Relaxed structures: Ag5Zn8 with Al on 3 of 16 Zn sites

The cell and atoms relaxed within their starting symmetry. The learned potential PET-MAD chose the sites of any additives.

The crystal (Ag10Al3Zn13), relaxed in r2SCAN:
26
Lattice="8.072 -0.0103 -0.0126 -2.7004 7.6277 -0.0194 -2.6961 -3.8291 6.6025" pbc="T T T"
Ag 1.836 2.699 0.017
Ag 3.475 4.912 0.033
Zn 4.838 2.619 0.306
Zn -3.215 6.796 1.411
Zn -0.123 3.664 1.748
Zn 3.545 0.947 1.935
Ag -0.667 6.282 2.191
Zn 2.232 6.275 2.208
Ag 6.184 1.271 2.298
Al 2.663 3.559 2.375
Zn -2.617 4.204 2.429
Ag 1.001 1.368 2.461
Zn -0.408 -0.019 4.219
Ag 4.509 2.38 4.186
Zn -0.72 2.758 4.169
Ag -4.383 5.148 4.227
Ag 0.813 5.071 4.156
Al 2.36 0.097 4.438
Zn 5.059 -0.219 4.654
Zn 0.915 -2.341 4.796
Zn 2.034 2.899 5.096
Al -1.833 1.572 6.434
Zn -3.598 3.813 6.519
Ag -0.257 3.785 6.525
Zn 4.798 -2.314 6.564
Ag 3.615 1.065 6.555
